Relaxed point defects in ZrSnO3 (R-3)

Each is one defect in a periodic cell, named by the atoms that it adds and removes. Nearby atoms may have rearranged, and its site needn't be the most stable one. Unless it was free, the lattice is the bulk crystal's, which may come from another functional.

Mo in place of one Sn atom (MoO36Sn11Zr12, charge -3, atomic moments summing to 1 μB), loosely relaxed in HSE06:
60
Lattice="-2.7123 -7.8297 6.7608 -8.1369 1.5659 6.7608 -8.1369 -1.5659 -6.7608" pbc="T T T"
O -9.922 -1.577 -4.515
Zr -8.143 -1.602 -3.376
O -8.827 -3.162 -2.341
O -6.327 -1.586 -2.347
O -11.753 -1.382 -2.322
Sn -5.44 -3.197 -1.275
Sn -11.503 -3.127 -1.126
Sn -13.514 -1.546 1.145
Sn -10.733 -6.257 1.158
Sn -2.829 -1.564 1.163
O -7.08 0.3 1.994
O -12.691 -6.274 2.14
O -15.361 -4.672 2.129
O -9.899 -7.929 2.199
O -12.621 -3.191 2.207
O -1.789 -3.128 2.175
O -10.073 -1.679 2.211
O -15.373 -1.546 2.191
O -12.547 -0.003 2.239
O -7.318 -6.25 2.302
O -9.882 -4.743 2.328
O -4.548 -4.591 2.252
O -4.663 -1.592 2.288
Mo -8.142 -1.168 2.559
O -7.366 -3.092 2.726
Zr -13.552 -7.829 3.241
Zr -13.587 -4.704 3.202
Zr -2.7 -4.691 3.235
Zr -8.099 -7.91 3.28
Zr -16.277 -3.093 3.278
Zr -10.82 -3.213 3.411
Zr -10.724 -0.043 3.423
Zr -5.434 -0.01 3.421
Zr -5.447 -3.178 3.541
Zr -8.149 -4.797 3.656
O -14.421 -6.265 4.337
O -17.156 -4.668 4.324
O -11.775 -7.857 4.385
O -6.435 -7.927 4.436
O -3.494 -6.148 4.396
O -11.898 -4.724 4.388
O -3.544 -3.272 4.427
O -14.486 -3.215 4.356
O -9.028 -6.472 4.508
O -11.694 -1.608 4.479
O -6.3 -4.751 4.572
O -9.366 -3.648 4.723
O -5.456 -1.599 4.862
O -9.428 0.798 4.906
Sn -8.214 -1.04 5.233
Sn -10.894 -6.253 5.514
Sn -16.226 -6.196 5.455
Sn -5.189 -6.647 5.577
Sn -8.168 -4.77 7.849
Sn -13.624 -4.675 7.977
O -10.004 -4.69 8.929
O -7.203 -6.36 8.977
O -12.688 -6.227 9.04
Zr -10.856 -6.241 10.137
O -9.043 -6.246 11.218

Mo in place of one Sn atom (MoO36Sn11Zr12, charge -4, atomic moments summing to 1.9 μB), loosely relaxed in HSE06:
60
Lattice="-2.7123 -7.8297 6.7608 -8.1369 1.5659 6.7608 -8.1369 -1.5659 -6.7608" pbc="T T T"
O -9.942 -1.564 -4.591
Zr -8.115 -1.56 -3.618
O -11.95 -1.262 -2.324
O -6.502 -1.3 -2.319
O -8.566 -3.1 -2.227
Sn -6.668 -2.78 -0.723
Sn -9.966 -2.737 -0.515
Sn -2.758 -1.61 1.125
Sn -10.894 -6.127 1.209
Sn -13.424 -1.618 1.178
Mo -8.311 -1.8 1.4
O -7.296 -6.235 2.134
O -9.917 -7.815 2.189
O -15.298 -4.659 2.186
O -4.468 -4.628 2.166
O -7.071 -3.234 2.168
O -15.378 -1.601 2.164
O -10.18 -1.575 2.16
O -7.171 0.071 2.163
O -12.665 -6.227 2.34
O -1.822 -3.104 2.312
O -4.505 -1.553 2.293
O -12.663 -0.008 2.324
O -9.981 -4.668 2.403
O -12.65 -3.126 2.402
Zr -13.601 -7.856 3.33
Zr -8.117 -4.705 3.32
Zr -16.22 -3.194 3.286
Zr -5.426 0.036 3.331
Zr -8.128 -7.754 3.372
Zr -2.739 -4.685 3.372
Zr -5.36 -3.125 3.391
Zr -10.85 -0.011 3.353
Zr -13.527 -4.679 3.545
Zr -10.895 -3.099 3.599
O -8.922 -3.063 4.345
O -8.972 0.09 4.305
O -11.888 -8.162 4.417
O -6.294 -7.814 4.385
O -14.464 -6.308 4.433
O -3.557 -6.328 4.354
O -17.206 -4.713 4.378
O -6.323 -4.655 4.412
O -6.308 -1.545 4.398
O -8.664 -6.221 4.459
O -3.768 -3.461 4.5
O -14.706 -3.409 4.537
O -11.91 -4.422 4.628
O -11.301 -1.455 4.611
Sn -16.306 -6.304 5.477
Sn -5.374 -6.235 5.459
Sn -8.145 -1.463 5.461
Sn -10.983 -7.617 6.31
Sn -8.095 -4.668 7.831
Sn -13.564 -4.612 7.803
O -12.663 -6.27 8.907
O -7.209 -6.309 8.884
O -9.977 -4.651 8.876
Zr -10.842 -6.247 9.863
O -9.12 -6.25 11.102

Mn in place of one Sn atom (MnO36Sn11Zr12, charge +3, atomic moments summing to 3.7 μB), loosely relaxed in r2SCAN+rVV10:
60
Lattice="-2.7123 -7.8297 6.7608 -8.1369 1.5659 6.7608 -8.1369 -1.5659 -6.7608" pbc="T T T"
O -9.912 -1.521 -4.457
Zr -8.146 -1.565 -3.3
O -11.842 -1.52 -2.308
O -6.322 -1.53 -2.261
O -9.019 -3.136 -2.236
Sn -10.878 -3.118 -1.16
Sn -5.353 -3.135 -1.185
Sn -10.869 -6.326 1.191
Sn -2.65 -1.553 1.205
Sn -13.663 -1.54 1.178
O -7.292 -6.262 2.229
O -4.499 -4.667 2.223
O -12.66 -3.137 2.224
O -4.509 -1.563 2.249
O -12.647 0.034 2.228
O -9.932 -7.885 2.318
O -12.717 -6.253 2.278
O -9.936 -4.701 2.252
O -15.343 -4.62 2.281
O -1.78 -3.174 2.298
O -7.286 -3.046 2.268
O -15.454 -1.553 2.304
O -9.83 -1.564 2.253
O -7.282 -0.101 2.251
Mn -8.136 -1.568 3.031
Zr -10.897 -3.143 3.246
Zr -8.128 -4.741 3.295
Zr -5.39 -3.163 3.267
Zr -10.892 0.006 3.277
Zr -5.387 0.037 3.265
Zr -13.551 -7.82 3.378
Zr -8.161 -7.834 3.405
Zr -13.578 -4.694 3.395
Zr -2.706 -4.685 3.394
Zr -16.272 -3.12 3.437
O -8.928 -2.922 4.284
O -6.559 -1.565 4.279
O -8.92 -0.193 4.271
O -6.312 -7.9 4.432
O -3.557 -6.327 4.421
O -6.343 -4.655 4.395
O -11.739 -4.604 4.439
O -11.675 -1.568 4.397
O -11.801 -7.846 4.502
O -14.442 -6.259 4.469
O -8.961 -6.221 4.475
O -17.208 -4.691 4.482
O -14.471 -3.158 4.491
O -3.699 -3.183 4.46
Sn -16.3 -6.323 5.52
Sn -5.416 -6.253 5.512
Sn -10.855 -6.238 5.587
Sn -8.137 -1.545 5.82
Sn -13.58 -4.71 7.881
Sn -8.104 -4.62 7.902
O -12.657 -6.287 8.98
O -7.229 -6.279 8.977
O -9.989 -4.683 8.969
Zr -10.839 -6.223 9.99
O -9.084 -6.313 11.148

Mn in place of one Sn atom (MnO36Sn11Zr12, charge +1, atomic moments summing to 3.8 μB), loosely relaxed in r2SCAN+rVV10:
60
Lattice="-2.7123 -7.8297 6.7608 -8.1369 1.5659 6.7608 -8.1369 -1.5659 -6.7608" pbc="T T T"
O -9.921 -1.527 -4.474
Zr -8.144 -1.567 -3.345
O -9.008 -3.132 -2.259
O -6.341 -1.552 -2.28
O -11.839 -1.514 -2.328
Sn -10.868 -3.098 -1.18
Sn -5.372 -3.136 -1.18
Sn -10.842 -6.29 1.17
Sn -13.613 -1.573 1.15
Sn -2.671 -1.558 1.166
O -4.473 -4.679 2.233
O -7.273 -3.273 2.208
O -12.638 -3.168 2.239
O -4.558 -1.554 2.223
O -12.628 0.013 2.241
O -7.255 0.149 2.189
O -9.926 -7.885 2.297
O -12.709 -6.255 2.266
O -7.282 -6.28 2.293
O -9.924 -4.723 2.307
O -15.344 -4.636 2.285
O -1.781 -3.165 2.293
O -15.44 -1.557 2.275
O -9.852 -1.571 2.25
Mn -7.966 -1.565 2.595
Zr -5.399 -3.193 3.233
Zr -5.395 0.082 3.247
Zr -10.855 -3.149 3.288
Zr -10.85 -0.001 3.318
Zr -8.138 -7.866 3.376
Zr -13.541 -7.812 3.36
Zr -8.147 -4.77 3.424
Zr -13.556 -4.693 3.391
Zr -2.691 -4.659 3.43
Zr -16.262 -3.12 3.401
O -6.615 -1.558 4.064
O -9.04 -3.117 4.425
O -3.714 -3.128 4.447
O -11.677 -1.577 4.415
O -9.023 -0.01 4.409
O -11.797 -7.867 4.493
O -6.332 -7.904 4.456
O -14.42 -6.266 4.468
O -8.97 -6.309 4.527
O -3.573 -6.24 4.501
O -17.198 -4.648 4.506
O -11.755 -4.635 4.459
O -6.328 -4.63 4.456
O -14.472 -3.158 4.473
Sn -16.265 -6.293 5.585
Sn -10.866 -6.262 5.606
Sn -5.445 -6.264 5.578
Sn -8.215 -1.56 5.634
Sn -13.591 -4.72 7.904
Sn -8.156 -4.62 7.917
O -12.65 -6.266 9.04
O -7.207 -6.262 8.966
O -9.993 -4.65 9.05
Zr -10.862 -6.193 10.124
O -9.057 -6.31 11.198

Mn in place of one Sn atom (MnO36Sn11Zr12, charge -1, atomic moments summing to 4 μB), loosely relaxed in r2SCAN+rVV10:
60
Lattice="-2.7123 -7.8297 6.7608 -8.1369 1.5659 6.7608 -8.1369 -1.5659 -6.7608" pbc="T T T"
O -9.917 -1.524 -4.516
Zr -8.151 -1.566 -3.395
O -8.987 -3.133 -2.295
O -11.715 -1.479 -2.296
O -6.372 -1.537 -2.305
Sn -10.846 -3.117 -1.2
Sn -5.46 -3.126 -1.185
Sn -10.849 -6.242 1.146
Sn -13.568 -1.58 1.146
Sn -2.718 -1.554 1.13
O -9.955 -7.88 2.232
O -7.308 -6.28 2.247
O -12.707 -6.237 2.235
O -15.358 -4.66 2.248
O -1.776 -3.149 2.233
O -15.424 -1.552 2.238
O -4.542 -1.558 2.248
O -9.935 -4.687 2.271
O -4.462 -4.66 2.252
O -7.159 -3.273 2.333
O -12.672 -3.196 2.255
O -10.114 -1.569 2.322
Mn -8.14 -1.563 2.304
O -12.662 0.03 2.251
O -7.141 0.135 2.3
Zr -13.538 -7.811 3.328
Zr -8.17 -7.844 3.323
Zr -16.275 -3.118 3.325
Zr -13.59 -4.703 3.376
Zr -8.138 -4.733 3.415
Zr -2.681 -4.681 3.351
Zr -10.89 -3.162 3.375
Zr -5.387 -3.14 3.374
Zr -10.888 0.019 3.392
Zr -5.384 0.017 3.384
O -17.171 -4.648 4.447
O -11.766 -7.862 4.457
O -6.421 -7.844 4.461
O -14.43 -6.279 4.46
O -9.018 -6.326 4.472
O -3.544 -6.208 4.459
O -11.835 -4.69 4.482
O -6.32 -4.692 4.495
O -14.508 -3.165 4.452
O -3.576 -3.17 4.458
O -11.75 -1.572 4.495
O -9.2 0.296 4.537
O -9.214 -3.401 4.552
O -5.989 -1.564 4.556
Sn -8.132 -1.554 5.314
Sn -16.277 -6.255 5.566
Sn -10.851 -6.269 5.572
Sn -5.393 -6.304 5.565
Sn -13.582 -4.679 7.92
Sn -8.13 -4.695 7.898
O -12.67 -6.272 9.012
O -7.179 -6.293 9.006
O -9.978 -4.668 8.989
Zr -10.857 -6.228 10.1
O -9.056 -6.27 11.232

Mn in place of one Sn atom (MnO36Sn11Zr12, atomic moments summing to 4.7 μB), loosely relaxed in r2SCAN+rVV10:
60
Lattice="-2.7123 -7.8297 6.7608 -8.1369 1.5659 6.7608 -8.1369 -1.5659 -6.7608" pbc="T T T"
O -9.908 -1.515 -4.415
Zr -8.146 -1.561 -3.279
O -11.811 -1.521 -2.263
O -9.005 -3.132 -2.194
O -6.342 -1.509 -2.222
Sn -10.901 -3.141 -1.149
Sn -5.358 -3.113 -1.149
Sn -10.899 -6.317 1.19
Sn -13.64 -1.58 1.189
Sn -2.636 -1.543 1.198
O -7.138 -3.304 2.133
O -10.155 -1.565 2.135
O -7.124 0.159 2.143
O -7.3 -6.303 2.229
O -4.449 -4.681 2.24
Mn -8.15 -1.573 2.19
O -9.957 -7.882 2.333
O -12.719 -6.254 2.335
O -9.955 -4.711 2.259
O -15.344 -4.642 2.344
O -12.703 -3.19 2.279
O -1.77 -3.155 2.329
O -15.449 -1.553 2.341
O -4.501 -1.551 2.254
O -12.698 0.026 2.267
Zr -8.123 -4.72 3.293
Zr -5.406 -3.154 3.261
Zr -10.887 -3.134 3.271
Zr -10.884 -0.002 3.291
Zr -5.406 0.03 3.301
Zr -13.558 -7.825 3.434
Zr -8.155 -7.831 3.393
Zr -2.702 -4.692 3.422
Zr -13.572 -4.701 3.469
Zr -16.275 -3.125 3.45
O -9.001 -3.053 4.263
O -6.392 -1.572 4.283
O -9.002 -0.051 4.267
O -6.345 -7.88 4.446
O -3.562 -6.294 4.45
O -6.342 -4.66 4.41
O -11.68 -1.568 4.447
O -14.431 -6.271 4.546
O -8.966 -6.238 4.483
O -17.208 -4.664 4.53
O -11.751 -4.623 4.496
O -14.482 -3.15 4.534
O -3.679 -3.179 4.475
O -11.782 -7.85 4.554
Sn -5.428 -6.257 5.532
Sn -8.138 -1.558 5.518
Sn -16.32 -6.321 5.6
Sn -10.812 -6.224 5.608
Sn -13.578 -4.683 7.89
Sn -8.09 -4.641 7.94
O -12.66 -6.279 8.984
O -7.173 -6.259 9.034
O -9.959 -4.64 9.008
Zr -10.833 -6.233 10.009
O -9.085 -6.312 11.192

Mn in place of one Sn atom (MnO36Sn11Zr12, charge +2, atomic moments summing to 2.9 μB), loosely relaxed in r2SCAN+rVV10:
60
Lattice="-2.7123 -7.8297 6.7608 -8.1369 1.5659 6.7608 -8.1369 -1.5659 -6.7608" pbc="T T T"
O -9.924 -1.518 -4.457
Zr -8.146 -1.566 -3.335
O -11.841 -1.52 -2.3
O -6.331 -1.507 -2.288
O -9.014 -3.129 -2.246
Sn -10.867 -3.118 -1.157
Sn -5.384 -3.103 -1.166
Sn -10.89 -6.291 1.16
Sn -13.644 -1.583 1.157
Sn -2.65 -1.552 1.176
O -7.288 -6.254 2.205
O -4.491 -4.665 2.224
O -4.517 -1.555 2.248
O -12.64 0.016 2.218
O -9.939 -7.876 2.29
O -12.732 -6.245 2.291
O -9.938 -4.688 2.271
O -15.334 -4.629 2.298
O -12.649 -3.16 2.251
O -1.777 -3.181 2.295
O -7.291 -3.035 2.255
O -15.452 -1.559 2.289
O -9.836 -1.57 2.265
O -7.286 -0.1 2.254
Mn -8.138 -1.562 3.037
Zr -5.392 -3.164 3.244
Zr -8.117 -4.741 3.279
Zr -10.903 -3.145 3.278
Zr -10.902 0.006 3.287
Zr -5.388 0.038 3.287
Zr -13.551 -7.814 3.38
Zr -8.161 -7.837 3.353
Zr -13.579 -4.697 3.437
Zr -2.7 -4.684 3.404
Zr -16.27 -3.12 3.429
O -8.922 -2.928 4.289
O -6.558 -1.568 4.281
O -8.922 -0.199 4.276
O -6.323 -7.89 4.413
O -3.567 -6.326 4.422
O -6.345 -4.643 4.386
O -11.677 -1.562 4.419
O -11.792 -7.853 4.491
O -14.434 -6.266 4.488
O -8.944 -6.227 4.454
O -17.216 -4.673 4.486
O -11.729 -4.619 4.469
O -3.704 -3.173 4.45
O -14.477 -3.146 4.497
Sn -5.442 -6.246 5.523
Sn -16.31 -6.322 5.568
Sn -10.823 -6.271 5.594
Sn -8.134 -1.56 5.826
Sn -13.555 -4.717 7.854
Sn -8.091 -4.62 7.908
O -12.651 -6.304 8.986
O -7.232 -6.283 8.986
O -9.986 -4.684 8.973
Zr -10.839 -6.216 9.997
O -9.093 -6.32 11.149

Mn in place of one Sn atom (MnO36Sn11Zr12, charge +2, atomic moments summing to 2.9 μB), loosely relaxed in HSE06:
60
Lattice="-2.7123 -7.8297 6.7608 -8.1369 1.5659 6.7608 -8.1369 -1.5659 -6.7608" pbc="T T T"
O -9.921 -1.514 -4.443
Zr -8.147 -1.564 -3.331
O -9.008 -3.129 -2.251
O -11.85 -1.513 -2.307
O -6.335 -1.497 -2.29
Sn -10.873 -3.124 -1.183
Sn -5.378 -3.101 -1.189
Sn -10.891 -6.288 1.187
Sn -13.647 -1.582 1.185
Sn -2.655 -1.551 1.205
O -7.295 -6.253 2.211
O -4.49 -4.657 2.223
O -12.633 0.02 2.226
O -9.934 -7.881 2.301
O -12.736 -6.246 2.31
O -9.933 -4.676 2.279
O -15.328 -4.623 2.311
O -12.642 -3.166 2.26
O -1.775 -3.188 2.304
O -7.287 -3.04 2.258
O -15.457 -1.559 2.305
O -9.841 -1.571 2.268
O -4.529 -1.553 2.258
O -7.283 -0.097 2.26
Mn -8.138 -1.565 3.026
Zr -5.394 -3.167 3.239
Zr -8.118 -4.739 3.272
Zr -10.9 -3.141 3.279
Zr -10.898 0.001 3.283
Zr -5.392 0.041 3.284
Zr -13.552 -7.815 3.387
Zr -8.158 -7.837 3.354
Zr -13.577 -4.695 3.443
Zr -2.703 -4.687 3.4
Zr -16.272 -3.121 3.433
O -8.914 -2.915 4.276
O -6.572 -1.568 4.267
O -8.914 -0.209 4.264
O -6.322 -7.898 4.4
O -3.56 -6.329 4.409
O -8.935 -6.225 4.441
O -6.353 -4.635 4.371
O -3.713 -3.185 4.434
O -11.662 -1.56 4.409
O -11.797 -7.859 4.492
O -14.428 -6.265 4.485
O -17.224 -4.668 4.48
O -11.732 -4.604 4.464
O -14.483 -3.153 4.496
Sn -16.315 -6.324 5.548
Sn -5.442 -6.244 5.493
Sn -10.822 -6.267 5.57
Sn -8.136 -1.559 5.829
Sn -13.551 -4.724 7.874
Sn -8.085 -4.619 7.935
O -12.642 -6.315 8.991
O -7.227 -6.289 8.996
O -9.991 -4.687 8.979
Zr -10.835 -6.217 9.994
O -9.099 -6.329 11.143

Mn in place of one Sn atom (MnO36Sn11Zr12, charge +1, atomic moments summing to 3.8 μB), relaxed in HSE06:
60
Lattice="-2.7123 -7.8297 6.7608 -8.1369 1.5659 6.7608 -8.1369 -1.5659 -6.7608" pbc="T T T"
O -9.914 -1.521 -4.46
Zr -8.141 -1.567 -3.34
O -9.002 -3.13 -2.261
O -11.849 -1.507 -2.34
O -6.343 -1.543 -2.278
Sn -10.876 -3.101 -1.209
Sn -5.364 -3.137 -1.2
Sn -10.842 -6.29 1.197
Sn -13.611 -1.572 1.177
Sn -2.666 -1.559 1.195
O -4.472 -4.671 2.238
O -7.264 -3.272 2.211
O -12.632 -3.174 2.247
O -4.564 -1.553 2.229
O -12.625 0.02 2.25
O -7.252 0.146 2.19
O -9.921 -7.892 2.31
O -12.713 -6.254 2.284
O -7.289 -6.281 2.298
O -9.921 -4.714 2.312
O -15.338 -4.629 2.298
O -1.777 -3.173 2.307
O -15.441 -1.557 2.293
O -9.861 -1.572 2.25
Mn -7.974 -1.566 2.607
Zr -5.403 -3.189 3.228
Zr -5.401 0.078 3.242
Zr -10.853 -3.145 3.288
Zr -10.85 -0.005 3.314
Zr -8.136 -7.865 3.381
Zr -13.541 -7.811 3.364
Zr -8.144 -4.765 3.412
Zr -13.554 -4.69 3.398
Zr -2.693 -4.663 3.43
Zr -16.261 -3.119 3.408
O -6.625 -1.559 4.056
O -6.333 -7.915 4.447
O -6.335 -4.619 4.445
O -9.032 -3.105 4.409
O -3.722 -3.14 4.433
O -11.661 -1.576 4.41
O -9.019 -0.021 4.393
O -11.801 -7.874 4.492
O -14.414 -6.265 4.462
O -8.961 -6.301 4.515
O -3.568 -6.249 4.484
O -17.205 -4.641 4.502
O -11.757 -4.621 4.454
O -14.475 -3.163 4.474
Sn -5.448 -6.262 5.545
Sn -16.269 -6.301 5.555
Sn -10.863 -6.258 5.583
Sn -8.224 -1.56 5.639
Sn -13.591 -4.722 7.921
Sn -8.153 -4.613 7.938
O -12.648 -6.276 9.042
O -7.205 -6.269 8.974
O -9.997 -4.65 9.057
Zr -10.861 -6.199 10.112
O -9.068 -6.322 11.187

Mn in place of one Sn atom (MnO36Sn11Zr12, atomic moments summing to 4.7 μB), relaxed in HSE06:
60
Lattice="-2.7123 -7.8297 6.7608 -8.1369 1.5659 6.7608 -8.1369 -1.5659 -6.7608" pbc="T T T"
O -9.903 -1.512 -4.404
Zr -8.142 -1.565 -3.282
O -11.818 -1.516 -2.273
O -8.998 -3.132 -2.201
O -6.344 -1.505 -2.224
Sn -10.907 -3.144 -1.176
Sn -5.351 -3.117 -1.169
Sn -10.899 -6.313 1.221
Sn -13.632 -1.579 1.211
Sn -2.637 -1.545 1.22
O -7.13 -3.317 2.134
O -10.169 -1.564 2.138
O -7.119 0.174 2.14
O -7.304 -6.301 2.243
O -4.447 -4.672 2.247
Mn -8.148 -1.569 2.165
O -9.951 -7.887 2.342
O -9.948 -4.698 2.266
O -12.696 -3.196 2.288
O -1.766 -3.161 2.337
O -15.447 -1.554 2.348
O -4.513 -1.551 2.257
O -12.689 0.033 2.278
O -12.724 -6.254 2.35
O -15.341 -4.639 2.354
Zr -8.121 -4.717 3.293
Zr -5.411 -3.154 3.259
Zr -10.884 -3.129 3.274
Zr -10.88 -0.002 3.293
Zr -5.414 0.027 3.302
Zr -13.557 -7.825 3.438
Zr -8.152 -7.831 3.396
Zr -2.704 -4.69 3.42
Zr -16.273 -3.124 3.449
Zr -13.573 -4.699 3.471
O -9 -3.053 4.256
O -6.4 -1.575 4.27
O -9.001 -0.058 4.258
O -6.345 -7.883 4.439
O -3.557 -6.294 4.439
O -6.349 -4.648 4.408
O -11.666 -1.565 4.444
O -14.426 -6.271 4.539
O -8.962 -6.236 4.473
O -17.212 -4.657 4.523
O -11.755 -4.613 4.488
O -14.485 -3.155 4.531
O -3.687 -3.185 4.462
O -11.783 -7.862 4.55
Sn -5.429 -6.252 5.512
Sn -8.138 -1.559 5.512
Sn -16.325 -6.326 5.578
Sn -10.815 -6.223 5.585
Sn -13.579 -4.678 7.909
Sn -8.092 -4.643 7.967
O -12.657 -6.284 8.987
O -7.171 -6.27 9.046
O -9.968 -4.644 9.021
Zr -10.836 -6.238 10.01
O -9.096 -6.324 11.189

Mn in place of one Sn atom (MnO36Sn11Zr12, charge -1, atomic moments summing to 4 μB), relaxed in HSE06:
60
Lattice="-2.7123 -7.8297 6.7608 -8.1369 1.5659 6.7608 -8.1369 -1.5659 -6.7608" pbc="T T T"
O -9.911 -1.519 -4.506
Zr -8.149 -1.566 -3.393
O -8.984 -3.133 -2.301
O -11.72 -1.476 -2.305
O -6.374 -1.531 -2.306
Sn -10.854 -3.12 -1.219
Sn -5.452 -3.13 -1.202
Sn -2.715 -1.555 1.149
Sn -10.847 -6.241 1.166
Sn -13.567 -1.58 1.163
O -9.951 -7.885 2.243
O -12.71 -6.238 2.249
O -1.773 -3.157 2.242
O -7.312 -6.282 2.258
O -15.355 -4.654 2.256
O -9.93 -4.679 2.276
O -4.459 -4.657 2.258
O -7.155 -3.281 2.338
O -12.669 -3.2 2.263
O -15.425 -1.552 2.253
O -10.121 -1.567 2.326
Mn -8.141 -1.566 2.299
O -4.547 -1.558 2.253
O -12.66 0.035 2.26
O -7.14 0.14 2.307
Zr -13.54 -7.812 3.328
Zr -8.169 -7.844 3.327
Zr -16.275 -3.118 3.328
Zr -13.591 -4.702 3.376
Zr -8.139 -4.735 3.415
Zr -2.684 -4.683 3.352
Zr -10.889 -3.161 3.373
Zr -5.384 -3.141 3.371
Zr -10.89 0.021 3.392
Zr -5.383 0.019 3.381
O -14.425 -6.278 4.45
O -17.176 -4.642 4.442
O -14.512 -3.17 4.447
O -11.771 -7.866 4.453
O -6.423 -7.851 4.455
O -9.013 -6.325 4.466
O -3.541 -6.211 4.45
O -11.839 -4.679 4.474
O -6.326 -4.681 4.489
O -9.213 -3.399 4.537
O -3.582 -3.178 4.451
O -11.738 -1.571 4.489
O -5.991 -1.563 4.536
O -9.2 0.294 4.522
Sn -8.132 -1.553 5.315
Sn -16.277 -6.258 5.544
Sn -5.397 -6.302 5.543
Sn -10.852 -6.262 5.554
Sn -13.581 -4.681 7.941
Sn -8.132 -4.692 7.915
O -12.664 -6.281 9.016
O -7.176 -6.297 9.009
O -9.982 -4.668 9
Zr -10.857 -6.226 10.101
O -9.061 -6.278 11.225

Mn in place of one Sn atom (MnO36Sn11Zr12, charge +3, atomic moments summing to 3.8 μB), loosely relaxed in HSE06:
60
Lattice="-2.7123 -7.8297 6.7608 -8.1369 1.5659 6.7608 -8.1369 -1.5659 -6.7608" pbc="T T T"
O -9.909 -1.517 -4.44
Zr -8.145 -1.564 -3.294
O -11.851 -1.512 -2.315
O -6.326 -1.518 -2.264
O -9.012 -3.137 -2.241
Sn -10.882 -3.126 -1.191
Sn -5.353 -3.134 -1.2
Sn -10.867 -6.326 1.231
Sn -2.654 -1.551 1.231
Sn -13.661 -1.533 1.209
O -7.3 -6.26 2.235
O -4.5 -4.665 2.226
O -12.656 -3.142 2.227
O -12.64 0.042 2.234
O -9.926 -7.89 2.329
O -12.719 -6.254 2.295
O -9.93 -4.688 2.26
O -15.337 -4.616 2.297
O -1.778 -3.181 2.307
O -7.286 -3.048 2.27
O -15.456 -1.552 2.317
O -9.837 -1.563 2.259
O -4.521 -1.563 2.262
O -7.278 -0.094 2.258
Mn -8.136 -1.568 3.021
Zr -10.9 -3.137 3.246
Zr -8.123 -4.74 3.289
Zr -5.398 -3.17 3.26
Zr -10.893 0.004 3.274
Zr -5.39 0.038 3.264
Zr -13.55 -7.823 3.384
Zr -8.156 -7.834 3.409
Zr -13.575 -4.689 3.399
Zr -2.708 -4.69 3.385
Zr -16.272 -3.119 3.437
O -8.923 -2.91 4.271
O -6.573 -1.567 4.267
O -8.914 -0.201 4.259
O -6.31 -7.904 4.421
O -3.546 -6.328 4.409
O -6.348 -4.65 4.385
O -11.742 -4.593 4.429
O -3.71 -3.198 4.44
O -11.667 -1.566 4.385
O -11.805 -7.854 4.5
O -14.441 -6.259 4.467
O -8.95 -6.218 4.461
O -17.214 -4.685 4.479
O -14.478 -3.165 4.486
Sn -16.305 -6.321 5.481
Sn -5.411 -6.251 5.489
Sn -10.852 -6.238 5.568
Sn -8.141 -1.542 5.826
Sn -13.583 -4.717 7.897
Sn -8.095 -4.621 7.925
O -12.651 -6.297 8.988
O -7.223 -6.29 8.989
O -9.991 -4.687 8.976
Zr -10.836 -6.222 9.985
O -9.089 -6.318 11.144

V in place of one Sn atom (O36Sn11VZr12, charge +3), loosely relaxed in r2SCAN+rVV10:
60
Lattice="-2.7123 -7.8297 6.7608 -8.1369 1.5659 6.7608 -8.1369 -1.5659 -6.7608" pbc="T T T"
O -9.926 -1.518 -4.475
Zr -8.153 -1.571 -3.355
O -9.011 -3.135 -2.261
O -11.826 -1.53 -2.306
O -6.346 -1.509 -2.278
Sn -10.834 -3.123 -1.147
Sn -5.425 -3.111 -1.148
Sn -2.663 -1.541 1.148
Sn -10.866 -6.254 1.169
Sn -13.606 -1.584 1.173
O -4.51 -4.669 2.234
O -7.327 -3 2.176
O -9.798 -1.57 2.207
O -4.544 -1.557 2.231
O -7.32 -0.146 2.169
O -9.937 -7.86 2.298
O -12.715 -6.237 2.291
O -7.293 -6.238 2.258
O -9.929 -4.658 2.31
O -15.329 -4.63 2.279
O -12.622 -3.152 2.301
O -1.777 -3.175 2.263
O -15.433 -1.555 2.286
O -12.617 0.017 2.266
V -8.145 -1.571 2.78
Zr -2.675 -4.68 3.344
Zr -5.345 -3.158 3.285
Zr -5.342 0.036 3.321
Zr -8.178 -7.852 3.353
Zr -13.538 -7.804 3.355
Zr -8.151 -4.775 3.373
Zr -13.601 -4.706 3.426
Zr -10.921 -3.185 3.391
Zr -16.267 -3.115 3.407
Zr -10.915 0.046 3.389
O -6.561 -1.566 4.208
O -8.908 -0.202 4.232
O -8.905 -2.906 4.25
O -3.568 -6.305 4.429
O -6.361 -4.588 4.416
O -3.683 -3.171 4.437
O -11.804 -7.873 4.496
O -6.33 -7.865 4.455
O -14.443 -6.279 4.476
O -8.956 -6.24 4.496
O -17.215 -4.679 4.454
O -11.746 -4.641 4.513
O -14.487 -3.156 4.495
O -11.642 -1.558 4.478
Sn -16.313 -6.314 5.562
Sn -10.861 -6.326 5.631
Sn -5.434 -6.199 5.556
Sn -8.095 -1.542 5.751
Sn -13.578 -4.736 7.878
Sn -8.092 -4.633 7.895
O -12.651 -6.328 9.016
O -7.236 -6.293 8.984
O -9.995 -4.709 8.967
Zr -10.865 -6.183 10.059
O -9.109 -6.36 11.154
